Relaxed structures from a DFT study of an adatom of Ti on free-standing monolayer h-BN

They can include metastable forms and reference structures, such as a clean host or a free molecule. Learned potentials proposed many of the starting structures, and made any amorphous part.

A slab (B81N81Ti, charge -2), relaxed in r2SCAN+rVV10:
163
Lattice="22.4948 0 0 -11.2474 19.4811 0 0 0 16" pbc="T T F"
B 9.997 0 6.844
B 12.498 0 6.838
N 12.496 1.443 6.848
N 14.996 5.773 6.848
N 17.496 5.775 6.843
B -3.748 6.494 6.836
B -1.249 6.494 6.85
B 16.247 6.493 6.84
N -3.749 7.939 6.817
N -1.25 7.94 6.822
N 1.25 7.94 6.842
N 16.246 7.938 6.83
B -4.999 8.658 6.819
B -2.499 8.658 6.812
B 0 8.659 6.823
B 2.499 8.658 6.845
B 14.996 8.659 6.843
N -4.998 10.102 6.812
N -2.499 10.102 6.798
N 0 10.103 6.805
N 2.499 10.102 6.829
N 14.997 10.101 6.845
B -6.249 10.824 6.828
B -3.749 10.823 6.802
B -1.25 10.823 6.796
B 1.25 10.823 6.812
B 3.749 10.823 6.844
N -6.246 12.265 6.83
N -3.748 12.265 6.799
N -1.25 12.266 6.79
N 1.249 12.266 6.803
N 3.747 12.265 6.839
B -4.999 12.988 6.816
B -2.5 12.988 6.795
B 0 12.988 6.795
B 2.499 12.987 6.82
N -4.996 14.429 6.823
N -2.498 14.43 6.798
N -0.001 14.43 6.796
N 2.497 14.429 6.819
B -3.749 15.152 6.816
B -1.25 15.152 6.801
B 1.25 15.152 6.809
B 3.749 15.151 6.846
N -3.747 16.594 6.831
N -1.25 16.594 6.811
N 1.248 16.594 6.815
N 3.745 16.593 6.847
B -2.5 17.317 6.829
B 0 17.317 6.818
B 2.5 17.316 6.833
N -2.499 18.759 6.846
N -0.001 18.759 6.83
N 2.497 18.759 6.84
B 7.496 -0.001 6.875
B 14.999 -0.002 6.864
N 7.498 1.443 6.891
N 9.997 1.443 6.858
N 14.996 1.443 6.861
N 17.495 1.444 6.906
B 6.243 2.162 6.922
B 8.746 2.164 6.878
B 11.247 2.164 6.856
B 13.749 2.164 6.854
B 16.251 2.162 6.878
B 18.751 2.164 6.928
N -1.249 3.618 6.925
N 6.248 3.608 6.92
N 8.747 3.608 6.886
N 11.247 3.608 6.864
N 13.747 3.608 6.855
N 16.246 3.609 6.862
N 18.745 3.613 6.891
B -2.497 4.329 6.889
B 0.001 4.331 6.927
B 2.496 4.328 6.943
B 4.995 4.326 6.928
B 7.496 4.328 6.901
B 9.997 4.329 6.877
B 12.498 4.329 6.86
B 14.999 4.328 6.854
B 17.499 4.328 6.866
N -2.5 5.777 6.851
N 0 5.779 6.878
N 2.499 5.776 6.898
N 4.998 5.773 6.903
N 7.498 5.772 6.897
N 9.997 5.773 6.883
N 12.497 5.773 6.864
B 1.25 6.494 6.874
B 3.748 6.493 6.89
B 6.247 6.493 6.895
B 8.747 6.494 6.892
B 11.247 6.495 6.876
B 13.747 6.494 6.856
N 3.749 7.938 6.866
N 6.248 7.937 6.886
N 8.748 7.937 6.895
N 11.247 7.937 6.885
N 13.747 7.937 6.857
B 4.999 8.658 6.872
B 7.498 8.66 6.894
B 9.997 8.661 6.898
B 12.497 8.661 6.876
N 4.998 10.101 6.864
N 7.497 10.102 6.9
N 9.997 10.102 6.916
N 12.497 10.102 6.888
B 6.249 10.824 6.886
B 8.748 10.828 6.924
B 11.247 10.829 6.919
B 13.746 10.826 6.873
N 6.246 12.264 6.894
N 13.749 12.265 6.885
B -7.498 12.989 6.863
B 4.998 12.987 6.869
B 7.498 12.991 6.938
B 12.497 12.993 6.934
N -7.493 14.427 6.874
N 4.993 14.427 6.873
B -8.747 15.154 6.928
B -6.249 15.152 6.856
B 6.248 15.151 6.922
N -8.738 16.589 6.947
N -6.243 16.592 6.875
N 6.24 16.59 6.921
B -7.499 17.315 6.929
B -5 17.316 6.864
B 5 17.314 6.885
N -4.997 18.758 6.887
N 4.994 18.758 6.889
B -6.254 19.478 6.937
B 6.252 19.477 6.926
B 19.993 0.001 7.014
N 4.999 1.443 6.955
N 19.994 1.455 6.978
B -1.24 2.169 7.007
B 3.739 2.159 6.996
N 1.25 3.616 6.967
N 3.749 3.609 6.96
N 8.747 12.266 6.955
N 11.248 12.266 6.951
B 9.998 12.999 6.991
N 7.491 14.426 6.962
N 12.503 14.427 6.961
B 7.5 17.306 7.004
N -7.492 18.757 6.964
N 7.488 18.755 6.976
N 9.986 18.766 7.031
N 2.5 1.445 7.063
N -0.001 1.467 7.121
B 1.24 2.165 7.056
N 9.997 14.429 7.058
B 8.743 15.161 7.052
B 11.252 15.166 7.051
N 8.726 16.584 7.117
N 11.265 16.585 7.125
B -9.995 17.315 7.061
N -9.98 18.749 7.127
B -8.758 19.47 7.055
B 22.487 0.001 7.343
B 9.993 17.322 7.341
Ti 10.084 18.708 9.21

A slab (B81N81Ti, charge -2), relaxed in r2SCAN+rVV10:
163
Lattice="22.4948 0 0 -11.2474 19.4811 0 0 0 16" pbc="T T F"
B 0 0.015 7.039
N 0 1.466 7.044
N 1.251 3.617 7.048
B 0 4.332 7.043
B 2.499 4.331 7.048
N -2.5 5.776 7.037
N 0 5.777 7.03
N 2.5 5.776 7.035
N 4.999 5.773 7.043
N 7.499 5.772 7.048
N 9.998 5.772 7.05
N 14.997 5.772 7.049
N 17.496 5.773 7.045
B -3.749 6.494 7.036
B -1.25 6.495 7.029
B 1.249 6.495 7.028
B 3.749 6.494 7.036
B 6.248 6.493 7.044
B 8.748 6.494 7.049
B 13.748 6.494 7.049
B 16.248 6.494 7.044
N -3.749 7.937 7.028
N -1.249 7.939 7.021
N 1.25 7.938 7.022
N 3.749 7.937 7.03
N 6.248 7.936 7.04
N 8.748 7.936 7.05
N 13.747 7.936 7.048
N 16.247 7.936 7.038
B -4.998 8.658 7.032
B -2.499 8.658 7.023
B 0 8.658 7.02
B 2.499 8.658 7.025
B 4.998 8.658 7.036
B 7.498 8.659 7.049
B 14.998 8.659 7.045
N -4.997 10.099 7.034
N -2.498 10.1 7.021
N 0 10.101 7.018
N 2.498 10.1 7.025
N 4.997 10.099 7.04
B -6.247 10.822 7.048
B -3.748 10.821 7.03
B -1.249 10.822 7.021
B 1.249 10.822 7.023
B 3.748 10.821 7.037
N -3.745 12.263 7.037
N -1.248 12.264 7.026
N 1.249 12.264 7.029
N 3.746 12.263 7.046
B -2.498 12.985 7.036
B 0 12.985 7.031
B 2.498 12.985 7.043
N -2.496 14.428 7.046
N 0 14.428 7.04
B -1.249 15.15 7.048
B 2.498 0 7.143
B 9.997 -0.002 7.071
B 12.498 -0.002 7.074
N 2.502 1.449 7.079
N 5 1.443 7.101
N 7.499 1.442 7.083
N 9.998 1.442 7.068
N 12.497 1.442 7.071
N 14.996 1.442 7.092
N 17.495 1.443 7.111
N 19.993 1.449 7.087
B -1.249 2.171 7.063
B 1.249 2.171 7.06
B 3.746 2.163 7.082
B 6.245 2.162 7.084
B 8.746 2.163 7.071
B 11.248 2.163 7.066
B 13.749 2.163 7.076
B 16.25 2.162 7.092
B 18.749 2.164 7.09
N -1.251 3.617 7.051
N 3.75 3.61 7.058
N 6.249 3.607 7.064
N 8.748 3.607 7.06
N 11.248 3.607 7.059
N 13.747 3.607 7.064
N 16.246 3.608 7.07
N 18.745 3.611 7.064
B -2.499 4.332 7.052
B 4.997 4.328 7.056
B 7.497 4.328 7.058
B 9.997 4.328 7.056
B 12.498 4.329 7.057
B 14.999 4.328 7.061
B 17.498 4.329 7.06
N 12.497 5.772 7.05
B 11.248 6.495 7.051
N 11.248 7.936 7.052
B 9.998 8.661 7.057
B 12.498 8.661 7.056
N 7.497 10.1 7.058
N 9.998 10.101 7.071
N 12.498 10.101 7.068
N 14.998 10.1 7.052
B 6.247 10.822 7.057
B 8.748 10.825 7.077
B 11.248 10.828 7.083
B 13.748 10.825 7.072
N -6.243 12.261 7.06
N 6.244 12.261 7.072
N 8.745 12.263 7.102
N 11.248 12.265 7.109
N 13.75 12.263 7.094
B -7.494 12.986 7.089
B -4.996 12.985 7.056
B 4.996 12.985 7.068
B 7.495 12.986 7.1
B 9.997 12.993 7.127
B 12.499 12.993 7.122
N -7.487 14.422 7.112
N -4.991 14.425 7.073
N 2.496 14.428 7.054
N 4.992 14.425 7.087
N 7.487 14.422 7.127
B -6.243 15.148 7.105
B -3.747 15.149 7.066
B 1.249 15.15 7.052
B 3.747 15.149 7.078
B 6.244 15.149 7.121
N -6.236 16.589 7.123
N -3.743 16.592 7.078
N -1.248 16.593 7.057
N 1.248 16.593 7.062
N 3.744 16.592 7.091
N 6.236 16.589 7.14
B -4.997 17.313 7.106
B -2.499 17.314 7.071
B 0 17.315 7.062
B 2.499 17.314 7.08
B 4.997 17.313 7.121
N -9.999 18.769 7.111
N -4.996 18.758 7.112
N -2.498 18.758 7.076
N 0 18.758 7.067
N 2.498 18.758 7.084
N 4.997 18.758 7.126
N 10 18.769 7.119
B -6.254 19.476 7.131
B -3.752 19.478 7.091
B 3.752 19.479 7.101
B 6.254 19.477 7.144
B 19.997 0.001 7.153
N 9.993 14.426 7.163
N 12.503 14.426 7.157
B -8.737 15.152 7.166
B 8.738 15.153 7.178
B 11.248 15.156 7.168
N -8.717 16.577 7.222
N 8.718 16.577 7.238
N 11.248 16.586 7.157
B -7.494 17.305 7.175
B 7.495 17.306 7.191
N -7.495 18.758 7.169
N 7.496 18.758 7.183
B -9.981 17.301 7.349
B 9.983 17.301 7.359
Ti 11.256 18.145 8.982

A slab (B81N81Ti, charge -2, net moment 2 μB), relaxed in HSE06:
163
Lattice="22.4557 0 0 -11.2278 19.4472 0 0 0 16" pbc="T T F"
B 7.487 0 6.941
B 9.981 0.001 6.931
B 12.475 0.001 6.932
B 14.969 0 6.944
N 7.486 1.441 6.942
N 9.981 1.441 6.934
N 12.475 1.441 6.936
N 14.97 1.441 6.947
B 6.239 2.161 6.949
B 8.734 2.161 6.937
B 11.228 2.161 6.934
B 13.722 2.161 6.941
N -1.249 3.605 6.943
N 1.249 3.605 6.941
N 3.743 3.602 6.945
N 6.238 3.601 6.941
N 8.733 3.601 6.936
N 11.228 3.601 6.936
N 13.723 3.601 6.94
N 16.218 3.601 6.947
B -2.496 4.324 6.943
B 0 4.325 6.936
B 2.497 4.324 6.938
B 4.992 4.322 6.939
B 7.487 4.322 6.936
B 9.981 4.322 6.934
B 12.475 4.322 6.937
B 14.969 4.322 6.941
B 17.464 4.322 6.945
N -2.496 5.764 6.93
N 0 5.764 6.924
N 2.496 5.764 6.926
N 4.991 5.762 6.928
N 7.486 5.762 6.931
N 9.981 5.762 6.934
N 12.475 5.762 6.936
N 14.97 5.762 6.936
N 17.465 5.762 6.934
B -3.743 6.483 6.928
B -1.248 6.484 6.923
B 1.248 6.484 6.921
B 3.744 6.483 6.923
B 6.239 6.482 6.927
B 8.734 6.482 6.931
B 11.228 6.482 6.935
B 13.722 6.482 6.935
B 16.217 6.482 6.933
N -3.743 7.923 6.921
N -1.247 7.924 6.915
N 1.248 7.924 6.913
N 3.743 7.923 6.916
N 6.238 7.923 6.923
N 8.733 7.922 6.931
N 11.228 7.922 6.936
N 13.723 7.922 6.934
N 16.218 7.922 6.928
B -4.99 8.643 6.923
B -2.495 8.644 6.916
B 0 8.644 6.911
B 2.495 8.644 6.912
B 4.991 8.643 6.918
B 7.486 8.642 6.927
B 9.981 8.642 6.936
B 12.475 8.642 6.938
B 14.97 8.642 6.931
N -4.99 10.083 6.921
N -2.495 10.083 6.912
N 0 10.084 6.908
N 2.495 10.084 6.91
N 4.99 10.083 6.916
N 7.485 10.083 6.928
N 9.98 10.083 6.941
N 12.476 10.083 6.943
N 14.971 10.083 6.932
B -6.237 10.802 6.927
B -3.742 10.803 6.916
B -1.247 10.804 6.909
B 1.247 10.804 6.907
B 3.742 10.803 6.912
B 6.237 10.802 6.923
B 8.733 10.802 6.939
B 11.228 10.802 6.95
B 13.723 10.802 6.942
N -6.236 12.243 6.929
N -3.742 12.244 6.916
N -1.247 12.244 6.909
N 1.248 12.244 6.908
N 3.742 12.244 6.913
N 6.237 12.243 6.925
N 8.732 12.243 6.946
N 13.724 12.243 6.949
B -7.483 12.962 6.942
B -4.988 12.963 6.923
B -2.494 12.964 6.912
B 0 12.964 6.908
B 2.494 12.964 6.911
B 4.989 12.963 6.92
B 7.484 12.962 6.939
N -7.482 14.402 6.945
N -4.988 14.404 6.926
N -2.494 14.405 6.915
N 0 14.405 6.912
N 2.494 14.405 6.914
N 4.988 14.404 6.924
N 7.482 14.402 6.942
B -6.234 15.123 6.939
B -3.74 15.125 6.923
B -1.247 15.125 6.915
B 1.247 15.125 6.915
B 3.741 15.125 6.922
B 6.235 15.124 6.936
N -6.233 16.565 6.945
N -3.741 16.566 6.928
N -1.247 16.566 6.92
N 1.247 16.566 6.92
N 3.741 16.566 6.929
N 6.233 16.565 6.944
B -4.987 17.286 6.941
B -2.493 17.286 6.927
B 0 17.286 6.922
B 2.494 17.286 6.928
B 4.987 17.286 6.943
N -4.989 18.727 6.948
N -2.494 18.727 6.931
N 0 18.727 6.927
N 2.495 18.727 6.934
B 0 0.019 7.026
B 2.504 0.005 7.013
B 4.993 0 6.966
B 17.463 0 6.97
B 19.952 0.005 7.013
N 2.496 1.442 6.982
N 4.991 1.441 6.962
N 17.465 1.441 6.968
N 19.96 1.442 6.985
N 0 1.454 6.959
B -1.249 2.167 6.965
B 1.249 2.167 6.963
B 3.745 2.162 6.965
B 16.217 2.161 6.955
B 18.711 2.162 6.97
N 18.712 3.602 6.951
N 11.228 12.243 6.963
B 9.98 12.962 6.966
B 12.476 12.962 6.967
N 9.98 14.404 6.984
N 12.477 14.404 6.985
B -8.727 15.121 6.967
B 8.728 15.121 6.964
B 11.228 15.115 7.015
N -8.721 16.559 6.962
N 8.721 16.559 6.961
N 11.228 16.567 7.045
B -9.963 17.276 7.027
B -7.479 17.284 6.966
B 7.479 17.284 6.966
B 9.963 17.276 7.031
N -9.981 18.727 7.044
N -7.483 18.726 6.984
N 4.989 18.727 6.951
N 7.484 18.727 6.985
N 9.981 18.727 7.042
Ti 11.228 18.006 9.093

A slab (B81N81Ti, charge +2, net moment 2 μB), relaxed in rev-vdW-DF2:
163
Lattice="22.5838 0 0 -11.2919 19.5581 0 0 0 16" pbc="T T F"
B 7.536 0.004 7.03
B 10.04 0.003 7
B 12.544 0.002 7.001
B 15.047 0.005 7.032
N 10.038 1.45 7
N 12.546 1.45 7.002
N 7.53 1.45 7.028
N 15.054 1.45 7.035
B 6.283 2.179 7.044
B 8.787 2.176 7.008
B 11.291 2.176 6.997
B 13.796 2.177 7.013
N 6.276 3.623 7.027
N 8.784 3.623 7.003
N 11.292 3.622 6.996
N 13.8 3.622 7.009
N 16.308 3.623 7.039
B 7.533 4.348 7.008
B 10.039 4.347 6.995
B 12.545 4.347 6.999
B 15.05 4.349 7.016
B 0 4.355 7.041
B 2.517 4.355 7.041
B 5.027 4.35 7.028
B 17.557 4.352 7.04
N -2.511 5.795 7.024
N 0 5.793 7.016
N 2.511 5.794 7.015
N 5.02 5.795 7.008
N 7.529 5.795 6.999
N 10.038 5.795 6.995
N 12.546 5.795 6.998
N 15.054 5.795 7.008
N 17.563 5.795 7.02
B -1.257 6.523 7.008
B 1.257 6.522 7.004
B 3.768 6.522 7.002
B 6.277 6.52 6.998
B 8.785 6.517 6.996
B 11.291 6.517 6.998
B 13.8 6.518 7.002
B 16.307 6.52 7.008
B 18.815 6.522 7.013
N -3.765 7.968 6.998
N -1.255 7.967 6.99
N 1.255 7.967 6.986
N 3.765 7.967 6.988
N 6.274 7.967 6.992
N 8.783 7.967 7
N 11.292 7.966 7.008
N 13.801 7.967 7.008
N 16.309 7.967 7.003
B -5.02 8.692 6.998
B -2.51 8.692 6.988
B -0.001 8.693 6.981
B 2.511 8.693 6.981
B 5.02 8.691 6.987
B 7.528 8.689 6.999
B 10.038 8.687 7.012
B 12.546 8.686 7.016
B 15.054 8.689 7.008
N -5.02 10.14 6.998
N -2.51 10.141 6.981
N 0 10.14 6.972
N 2.51 10.141 6.974
N 5.02 10.14 6.986
N 7.529 10.139 7.008
N 10.038 10.138 7.033
N 12.546 10.138 7.038
N 15.055 10.139 7.02
B -3.765 10.864 6.988
B -1.255 10.866 6.973
B 1.255 10.865 6.969
B 3.764 10.864 6.978
B 6.273 10.86 7
B 8.782 10.855 7.03
B 13.802 10.856 7.041
B 16.311 10.86 7.013
N -6.274 12.313 7.026
N -3.765 12.314 6.991
N -1.255 12.315 6.972
N 1.255 12.315 6.968
N 3.766 12.315 6.98
N 6.275 12.313 7.011
B -5.017 13.035 7.01
B -2.509 13.038 6.982
B -0.001 13.039 6.97
B 2.509 13.038 6.974
B 5.017 13.035 6.996
B 7.524 13.027 7.038
N -5.02 14.488 7.018
N -2.51 14.488 6.988
N 0 14.488 6.975
N 2.51 14.489 6.981
N 5.021 14.489 7.005
N 7.529 14.485 7.05
B -6.266 15.207 7.044
B -3.761 15.212 7.006
B -1.254 15.213 6.982
B 1.253 15.212 6.979
B 3.76 15.212 6.997
B 6.266 15.208 7.029
N -3.763 16.662 7.018
N -1.255 16.662 6.99
N 1.254 16.662 6.988
N 3.763 16.662 7.012
B -5.007 17.387 7.045
B -2.505 17.387 7.005
B -0.001 17.387 6.989
B 2.505 17.387 7.002
B 5.007 17.388 7.04
N -2.508 18.835 7.01
N 0 18.835 6.995
N 2.508 18.835 7.01
B 0.003 0.042 7.117
B 5.035 0.008 7.09
B 17.548 0.009 7.096
N 2.511 1.449 7.135
N 20.072 1.449 7.149
N -0.001 1.457 7.088
N 5.022 1.45 7.083
N 17.562 1.45 7.095
B -1.267 2.193 7.097
B 1.267 2.192 7.088
B 3.779 2.183 7.088
B 16.3 2.179 7.055
B 18.804 2.184 7.102
N -1.257 3.623 7.065
N 1.257 3.623 7.057
N 3.767 3.622 7.053
N 18.817 3.622 7.067
B 20.066 4.355 7.052
B 11.292 10.853 7.054
N 8.783 12.311 7.055
N 11.292 12.31 7.095
N 13.8 12.311 7.068
B 10.036 13.019 7.095
B 12.548 13.02 7.103
B 15.059 13.027 7.054
N -7.528 14.485 7.068
N 10.038 14.485 7.139
B -8.772 15.191 7.101
B 8.773 15.19 7.083
N -8.775 16.655 7.094
N -6.271 16.662 7.061
N 6.272 16.663 7.051
N 8.777 16.657 7.076
B -10 17.366 7.122
B -7.505 17.386 7.092
B 7.504 17.387 7.084
B 10.001 17.364 7.1
N -7.527 18.835 7.138
N -5.017 18.836 7.055
N 5.017 18.836 7.057
N 7.526 18.835 7.14
B 2.542 0.018 7.18
B 20.042 0.019 7.193
N 12.545 14.485 7.151
B 11.292 15.174 7.193
N -10.047 18.828 7.248
N 11.291 16.671 7.266
N 10.046 18.827 7.268
Ti 11.28 18.105 9.032

A slab (B144N144Ti, charge +2, net moment 2 μB), relaxed in r2SCAN+rVV10:
289
Lattice="29.9931 0 0 -14.9966 25.9748 0 0 0 16" pbc="T T F"
B 7.509 0.005 7.028
B 10.003 0.003 6.996
B 12.499 0.002 6.979
B 14.996 0.001 6.974
B 17.493 0.002 6.98
B 19.989 0.003 6.998
B 22.484 0.005 7.03
N 7.501 1.445 7.029
N 10 1.445 6.997
N 12.498 1.444 6.979
N 14.996 1.444 6.974
N 17.495 1.444 6.98
N 19.993 1.445 6.999
N 22.492 1.445 7.032
B 6.261 2.171 7.044
B 8.756 2.169 7.008
B 11.251 2.167 6.986
B 13.748 2.166 6.975
B 16.245 2.166 6.976
B 18.741 2.167 6.987
B 21.237 2.169 7.011
B 23.732 2.172 7.049
N 6.252 3.609 7.03
N 8.751 3.609 7.003
N 11.249 3.609 6.984
N 13.747 3.608 6.975
N 16.246 3.608 6.975
N 18.744 3.609 6.986
N 21.242 3.609 7.006
N 23.741 3.609 7.035
B 0 4.339 7.036
B 2.508 4.339 7.04
B 5.008 4.336 7.03
B 7.506 4.334 7.009
B 10.002 4.332 6.989
B 12.499 4.331 6.977
B 14.996 4.33 6.973
B 17.494 4.331 6.978
B 19.99 4.332 6.992
B 22.487 4.334 7.013
B 24.985 4.336 7.035
B 27.485 4.339 7.045
N -2.502 5.772 7.021
N 0 5.77 7.016
N 2.501 5.772 7.018
N 5.001 5.773 7.011
N 7.501 5.773 6.997
N 9.999 5.773 6.984
N 12.498 5.773 6.975
N 14.996 5.772 6.972
N 17.495 5.773 6.976
N 19.993 5.773 6.986
N 22.492 5.773 7.001
N 24.992 5.773 7.015
B -3.755 6.498 7.01
B -1.252 6.498 7.009
B 1.252 6.498 7.007
B 3.754 6.498 7.006
B 6.254 6.497 6.997
B 8.752 6.496 6.986
B 11.25 6.495 6.977
B 13.748 6.494 6.972
B 16.245 6.494 6.973
B 18.743 6.495 6.979
B 21.241 6.496 6.989
B 23.739 6.497 7.001
N -3.751 7.936 6.994
N -1.25 7.935 6.994
N 1.25 7.935 6.992
N 3.751 7.936 6.991
N 6.25 7.937 6.986
N 8.749 7.937 6.979
N 11.248 7.937 6.974
N 13.747 7.936 6.972
N 16.246 7.936 6.973
N 18.745 7.937 6.976
N 21.244 7.937 6.983
N 23.743 7.937 6.99
B -5.002 8.66 6.987
B -2.501 8.66 6.988
B 0 8.66 6.986
B 2.501 8.66 6.986
B 5.002 8.66 6.984
B 7.501 8.659 6.979
B 10 8.658 6.975
B 12.498 8.657 6.973
B 14.996 8.657 6.973
B 17.495 8.658 6.974
B 19.993 8.659 6.978
B 22.492 8.66 6.982
N -5 10.101 6.978
N -2.5 10.1 6.978
N 0 10.1 6.977
N 2.5 10.1 6.977
N 5 10.101 6.976
N 7.499 10.101 6.974
N 9.998 10.101 6.974
N 12.497 10.1 6.974
N 14.997 10.1 6.975
N 17.496 10.1 6.976
N 19.995 10.101 6.976
N 22.494 10.101 6.977
B -6.25 10.823 6.975
B -3.75 10.823 6.975
B -1.25 10.823 6.974
B 1.25 10.823 6.973
B 3.75 10.823 6.973
B 6.25 10.823 6.973
B 8.749 10.822 6.973
B 11.248 10.821 6.975
B 13.747 10.82 6.977
B 16.246 10.82 6.978
B 18.745 10.821 6.977
B 21.244 10.822 6.976
N -6.249 12.265 6.973
N -3.75 12.265 6.97
N -1.25 12.265 6.969
N 1.25 12.265 6.968
N 3.75 12.265 6.969
N 6.249 12.265 6.97
N 8.749 12.265 6.974
N 11.248 12.264 6.979
N 13.747 12.264 6.984
N 16.246 12.264 6.985
N 18.745 12.264 6.981
N 21.245 12.265 6.977
B -7.499 12.986 6.975
B -4.999 12.987 6.97
B -2.5 12.987 6.968
B 0 12.987 6.966
B 2.5 12.987 6.966
B 4.999 12.987 6.968
B 7.499 12.986 6.972
B 9.998 12.984 6.979
B 12.497 12.982 6.986
B 14.997 12.982 6.99
B 17.496 12.982 6.987
B 19.995 12.984 6.981
N -7.499 14.43 6.977
N -5 14.43 6.97
N -2.5 14.43 6.966
N 0 14.43 6.964
N 2.5 14.43 6.965
N 5 14.43 6.968
N 7.499 14.43 6.974
N 9.998 14.429 6.985
N 12.497 14.428 6.997
N 14.997 14.427 7.004
N 17.496 14.428 6.999
N 19.995 14.429 6.988
B -8.748 15.148 6.985
B 8.748 15.148 6.982
B 11.247 15.145 6.996
B 13.747 15.143 7.009
B 16.247 15.143 7.011
B 18.746 15.145 6.999
B -6.249 15.151 6.974
B -3.749 15.152 6.967
B -1.25 15.152 6.964
B 1.25 15.152 6.964
B 3.749 15.152 6.966
B 6.249 15.151 6.971
N -8.749 16.594 6.992
N -6.25 16.595 6.976
N -3.75 16.595 6.968
N -1.25 16.595 6.964
N 1.25 16.595 6.963
N 3.75 16.595 6.966
N 6.25 16.595 6.974
N 8.749 16.594 6.988
N 11.248 16.592 7.009
N 13.747 16.591 7.03
N 16.246 16.591 7.032
N 18.745 16.592 7.013
B -9.996 17.309 7.007
B -7.498 17.314 6.986
B -4.999 17.316 6.972
B -2.499 17.316 6.966
B 0 17.317 6.963
B 2.5 17.317 6.965
B 4.999 17.316 6.971
B 7.498 17.314 6.983
B 9.996 17.309 7.003
B 12.496 17.305 7.029
B 14.997 17.302 7.047
B 17.497 17.305 7.032
N -9.999 18.758 7.018
N -7.5 18.76 6.991
N -5 18.76 6.975
N -2.5 18.76 6.967
N 0 18.76 6.965
N 2.5 18.76 6.967
N 5 18.76 6.974
N 7.5 18.76 6.988
N 9.999 18.758 7.013
N 12.498 18.756 7.05
B -8.745 19.477 7.005
B -6.247 19.48 6.984
B -3.749 19.481 6.972
B -1.25 19.481 6.966
B 1.25 19.481 6.966
B 3.748 19.481 6.971
B 6.247 19.48 6.982
B 8.745 19.477 7.001
B 11.244 19.469 7.036
B 18.75 19.469 7.041
N -8.75 20.925 7.012
N -6.25 20.925 6.99
N -3.75 20.925 6.975
N -1.25 20.925 6.968
N 1.25 20.925 6.968
N 3.75 20.925 6.974
N 6.25 20.926 6.988
N 8.75 20.925 7.008
N 11.248 20.922 7.044
B -9.99 21.641 7.032
B -7.493 21.645 7.004
B -4.996 21.646 6.984
B -2.498 21.646 6.972
B 0 21.646 6.968
B 2.498 21.646 6.972
B 4.996 21.646 6.983
B 7.493 21.646 7.002
B 9.99 21.641 7.027
N -9.996 23.09 7.047
N -7.498 23.09 7.015
N -4.999 23.09 6.989
N -2.499 23.09 6.975
N 0 23.089 6.971
N 2.499 23.09 6.975
N 4.999 23.09 6.989
N 7.498 23.091 7.013
N 9.996 23.091 7.044
B -8.736 23.813 7.037
B -6.242 23.812 7.004
B -3.746 23.812 6.983
B -1.249 23.811 6.973
B 1.249 23.811 6.973
B 3.746 23.812 6.983
B 6.242 23.813 7.003
B 8.735 23.813 7.036
N -8.746 25.255 7.049
N -6.247 25.255 7.009
N -3.748 25.255 6.985
N -1.249 25.254 6.974
N 1.249 25.254 6.975
N 3.748 25.255 6.986
N 6.247 25.255 7.01
B 0.002 0.04 7.103
B 5.017 0.008 7.08
B 24.976 0.009 7.083
N 2.501 1.443 7.122
N 5.002 1.445 7.078
N 24.991 1.445 7.083
N 27.491 1.444 7.13
N 0 1.452 7.074
B -1.261 2.184 7.082
B 1.261 2.184 7.077
B 3.765 2.176 7.082
B 26.228 2.176 7.089
N -1.252 3.609 7.056
N 1.252 3.609 7.051
N 3.752 3.608 7.052
N 26.241 3.608 7.058
N 14.997 18.755 7.081
N 17.495 18.756 7.055
B 13.745 19.461 7.082
B 16.248 19.461 7.086
N -11.248 20.921 7.051
N 13.748 20.922 7.121
N 16.246 20.922 7.127
B -12.486 21.626 7.078
B 12.487 21.625 7.069
N -12.49 23.084 7.069
N 12.491 23.085 7.059
B -13.711 23.792 7.099
B -11.225 23.811 7.072
B 11.224 23.812 7.069
B 13.712 23.79 7.087
N -11.246 25.255 7.119
N 8.746 25.256 7.05
N 11.246 25.255 7.121
B 2.531 0.018 7.159
B 27.462 0.019 7.167
B 14.997 21.608 7.166
N 14.996 23.097 7.239
N -13.755 25.248 7.224
N 13.754 25.248 7.238
Ti 14.988 24.522 9.037
